Relaxed surfaces of KTiO4H3 (R-3c)

Miller indices refer to the conventional cell with roughly a = 6.3 Å, c = 43.2 Å. A slab's termination, or an adsorbate's site, needn't be the most stable one. Unless it was free, the lattice is the bulk crystal's, which may come from another functional.

A (0001) slab (12 H, 4 K, 16 O and 4 Ti atoms), relaxed in r2SCAN:
36
Lattice="6.232 0 0 -3.116 5.397 0 0 0 28.9265" pbc="T T F"
K 0 0 8.13
O 2.539 0.157 8.821
O 4.827 2.121 8.821
O 1.982 3.12 8.821
H -0.845 2.642 9.449
H 1.251 3.344 9.449
H -0.405 4.808 9.449
Ti 3.116 1.799 9.467
O 0 3.598 10.583
O 3.116 1.799 11.187
H 2.68 0.567 12.243
H 4.401 2.037 12.243
H 2.267 2.793 12.243
Ti 0 3.598 12.304
O -1.152 2.27 12.927
O 1.726 3.264 12.927
O -0.574 5.26 12.927
K 0 0 14
K 3.116 1.799 14.927
O 0.574 1.936 15.999
O -1.726 3.932 15.999
O 1.152 4.926 15.999
Ti 0 3.598 16.623
H 0.436 1.232 16.683
H -2.267 4.403 16.683
H 1.831 5.159 16.683
O 0 0 17.74
O 0 3.598 18.343
Ti 0 0 19.46
H 0.405 2.388 19.478
H -1.251 3.852 19.478
H 0.845 4.554 19.478
O 0.577 1.642 20.105
O -1.982 4.076 20.105
O 1.405 5.075 20.105
K 3.116 1.799 20.797

A (01-12) slab (24 H, 8 K, 32 O and 8 Ti atoms), relaxed in r2SCAN:
72
Lattice="6.232 0 0 0 14.8053 0 0 0 26.4735" pbc="T T F"
H 0.585 4.304 7.618
H 2.531 11.706 7.618
O 0.607 4.845 8.41
O 2.509 12.248 8.41
K 3.021 5.988 9.081
K 0.095 13.391 9.081
H 5.077 1.116 9.728
O 0.071 2.282 9.686
H 4.271 8.519 9.728
O 3.045 9.684 9.686
O 4.471 0.348 9.876
O 4.877 7.75 9.876
Ti 0.09 3.941 9.997
Ti 3.026 11.343 9.997
H 0.953 1.007 10.35
H 2.163 8.41 10.35
O 4.633 4.468 10.601
O 4.715 11.87 10.601
O 1.462 0.22 10.675
O 1.654 7.623 10.675
H 4.1 3.681 10.882
H 5.248 11.084 10.882
Ti 3.199 0.706 11.172
Ti 6.149 8.108 11.172
O 1.364 4.33 11.317
O 1.752 11.733 11.317
H 1.996 3.577 11.433
H 1.12 10.979 11.433
O 3.209 2.388 11.524
O 6.139 9.79 11.524
K 3.1 6.201 12.62
K 0.016 13.604 12.62
O 5.691 7.136 12.7
O 3.657 14.539 12.7
H 3.536 3.199 12.947
H 5.812 10.602 12.947
H 3.536 0.269 13.527
H 5.812 7.671 13.527
O 3.657 3.734 13.773
O 5.691 11.137 13.773
K 0.016 4.669 13.853
K 3.1 12.072 13.853
O 3.209 1.08 14.949
O 6.139 8.483 14.949
H 1.12 7.294 15.04
H 1.996 14.696 15.04
O 1.752 6.54 15.157
O 1.364 13.943 15.157
Ti 3.199 2.762 15.302
Ti 6.149 10.165 15.302
H 5.248 7.19 15.592
H 4.1 14.592 15.592
O 1.462 3.248 15.798
O 1.654 10.651 15.798
O 4.715 6.403 15.872
O 4.633 13.805 15.872
H 0.953 2.46 16.123
H 2.163 9.863 16.123
Ti 3.026 6.93 16.477
Ti 0.09 14.332 16.477
O 4.471 3.12 16.597
O 4.877 10.523 16.597
H 5.077 2.352 16.746
H 4.271 9.755 16.746
O 0.071 1.186 16.788
O 3.045 8.589 16.788
K 0.095 4.883 17.392
K 3.021 12.285 17.392
O 2.509 6.025 18.063
O 0.607 13.428 18.063
H 2.531 6.567 18.856
H 0.585 13.97 18.856

A (01-15) slab (36 H, 12 K, 48 O and 12 Ti atoms), relaxed in r2SCAN with the first 56 atoms held:
108
Lattice="6.232 0 0 3.116 16.9459 0 0 0 31.0843" pbc="T T F"
Ti 6.232 4.428 12.1
Ti 3.116 7.856 12.124
H 5.82 16.078 12.354
K 3.116 2.089 12.757
H 7.089 7.339 12.778
O 7.624 8.172 12.768
O 6.232 5.881 13.01
O 8.158 11.644 12.958
H 7.501 12.364 13.128
O 6.766 3.019 13.201
O 5.698 16.306 13.309
H 4.963 6.961 13.382
O 6.232 13.444 13.501
O 4.306 7.681 13.552
O 4.84 11.153 13.742
H 5.375 11.985 13.733
K 6.232 0.29 13.753
H 6.644 3.247 14.156
Ti 3.116 11.469 14.387
Ti 6.232 14.897 14.411
H 6.644 6.172 14.641
K 6.232 9.129 15.044
H 8.491 14.38 15.065
O 7.956 15.213 15.055
O 4.306 1.738 15.245
O 3.116 12.922 15.297
H 4.963 2.459 15.415
O 2.582 10.059 15.488
O 6.766 6.401 15.596
H 4.385 14.001 15.669
O 6.232 3.538 15.788
O 5.042 14.722 15.839
O 1.392 1.247 16.029
H 0.857 2.08 16.02
K 3.116 7.331 16.04
H 2.704 10.288 16.443
Ti 3.116 1.564 16.674
Ti 6.232 4.991 16.698
H 2.704 13.213 16.928
O 4.508 5.307 17.342
K 3.116 16.17 17.331
H 3.973 4.475 17.351
O 5.042 8.779 17.532
O 3.116 3.016 17.583
H 4.385 9.499 17.702
O 3.65 0.154 17.775
O 2.582 13.442 17.883
H 1.847 4.096 17.956
O 1.19 4.816 18.126
O 3.116 10.579 18.075
O 1.724 8.288 18.316
H 2.259 9.121 18.307
K 6.232 14.372 18.327
H 3.528 0.382 18.73
Ti 6.232 8.604 18.961
Ti 3.116 12.032 18.985
H 5.538 1.801 7.646
O 5.53 2.084 8.565
O 4.657 14.112 8.724
H 4.062 14.894 8.655
H 8.27 14.76 8.895
O 2.993 16.207 8.925
O 7.727 13.95 9.043
K 3.107 3.053 9.397
Ti 6.116 0.72 9.755
Ti 6.093 14.24 9.851
H 3.666 8.954 10.043
O 1.612 1.071 10.414
K 3.135 12.4 10.429
H 2.137 0.232 10.453
O 1.258 4.546 10.745
O 6.102 15.715 10.749
H 1.871 5.311 10.854
O 3.623 9.294 10.942
O 5.811 12.754 10.983
H 7.381 16.837 11.055
O 4.909 0.63 11.196
O 3.125 6.44 11.219
H 3.984 4.959 11.422
O 4.496 4.115 11.467
K 6.2 10.166 11.631
H 5.922 13.039 11.925
H 3.426 3.421 19.16
K 3.148 6.294 19.453
O 4.852 12.345 19.617
H 5.364 11.501 19.663
O 6.222 10.02 19.865
O 4.439 15.831 19.888
H 5.082 16.569 20.029
O 3.537 3.706 20.101
O 5.725 7.166 20.142
H 7.477 11.149 20.23
O 3.246 0.745 20.335
O 8.09 11.914 20.339
H 7.211 16.228 20.632
K 6.213 4.06 20.655
O 7.736 15.389 20.671
H 5.682 7.507 21.042
Ti 3.255 2.22 21.233
Ti 3.232 15.74 21.329
K 6.241 13.407 21.688
O 1.621 2.51 22.042
O 0.123 0.253 22.16
H 1.078 1.701 22.189
H 5.286 1.566 22.43
O 4.69 2.348 22.361
O 3.818 14.376 22.519
H 3.81 14.659 23.438

A (01-18) slab (36 H, 12 K, 48 O and 12 Ti atoms), relaxed in r2SCAN with the first 40 atoms held:
108
Lattice="6.232 0 0 0 20.3319 0 0 0 26.6841" pbc="T T F"
O 4.306 9.399 11.28
O 1.926 19.565 11.28
O 4.306 3.228 11.592
O 1.926 13.394 11.592
H 4.963 3.891 11.92
H 1.269 14.057 11.92
H 0.412 7.684 12.001
H 5.82 17.85 12.001
O 1.392 2.573 12.246
O 4.84 12.739 12.246
H 0.857 3.386 12.424
H 5.375 13.552 12.424
O 0 4.859 12.526
O 0 15.025 12.526
Ti 3.116 2.736 12.945
Ti 3.116 12.902 12.945
O 0.534 7.692 12.983
O 5.698 17.858 12.983
K 0 0.308 13.059
K 0 10.474 13.059
K 3.116 8.498 13.625
K 3.116 18.664 13.625
O 3.65 1.114 13.701
Ti 0 6.07 13.739
O 2.582 11.28 13.701
Ti 0 16.236 13.739
O 3.116 3.947 14.158
O 3.116 14.113 14.158
H 3.973 5.42 14.26
H 2.259 15.586 14.26
O 4.508 6.233 14.438
O 1.724 16.399 14.438
H 3.528 1.122 14.683
H 2.704 11.288 14.683
H 1.847 4.915 14.764
H 4.385 15.081 14.764
O 1.19 5.578 15.092
O 5.042 15.744 15.092
O 5.042 9.573 15.404
O 1.19 19.739 15.404
O 1.516 6.681 8.049
O 4.716 16.847 8.049
H 2.54 1.283 8.131
H 2.099 7.465 8.139
H 3.692 11.449 8.131
H 4.133 17.631 8.139
O 4.665 6.423 8.325
H 4.136 7.248 8.347
O 1.567 16.589 8.325
H 2.096 17.414 8.347
O 3.19 8.739 8.693
O 3.042 18.905 8.693
O 2.599 1.425 9.081
O 3.633 11.591 9.081
Ti 0.077 6.505 9.166
Ti 6.155 16.671 9.166
K 3.051 4.523 9.27
K 3.181 14.689 9.27
O 0.372 4.793 9.902
Ti 3.134 9.904 9.892
O 5.86 14.959 9.902
Ti 3.098 20.07 9.892
K 0.017 2.065 9.958
K 6.215 12.231 9.958
O 0.052 7.733 10.382
H 0.876 9.202 10.422
O 6.18 17.898 10.382
H 5.356 19.368 10.422
O 1.397 10.033 10.582
O 4.835 20.199 10.582
H 0.276 4.834 10.886
H 5.956 15 10.886
H 4.956 8.728 10.957
H 1.276 18.894 10.957
H 1.84 0.078 15.727
H 4.392 10.244 15.727
H 3.392 3.972 15.798
H 2.84 14.138 15.798
O 1.719 8.939 16.102
O 4.513 19.104 16.102
O 3.168 1.073 16.302
H 2.24 9.77 16.262
O 3.064 11.239 16.302
H 3.992 19.936 16.262
K 3.133 6.741 16.726
K 3.099 16.907 16.726
O 3.488 4.013 16.782
Ti 6.214 9.068 16.792
O 2.744 14.179 16.782
Ti 0.018 19.234 16.792
K 6.167 4.283 17.414
K 0.065 14.449 17.414
Ti 3.193 2.301 17.518
Ti 3.039 12.467 17.518
O 5.715 7.381 17.603
O 0.517 17.546 17.603
O 0.074 0.067 17.991
O 6.158 10.233 17.991
H 1.02 1.558 18.337
H 5.212 11.723 18.337
O 1.549 2.383 18.359
O 4.683 12.549 18.359
H 5.215 1.341 18.545
H 1.017 11.507 18.545
O 4.632 2.125 18.635
H 5.656 7.523 18.553
O 1.6 12.291 18.635
H 0.576 17.689 18.553
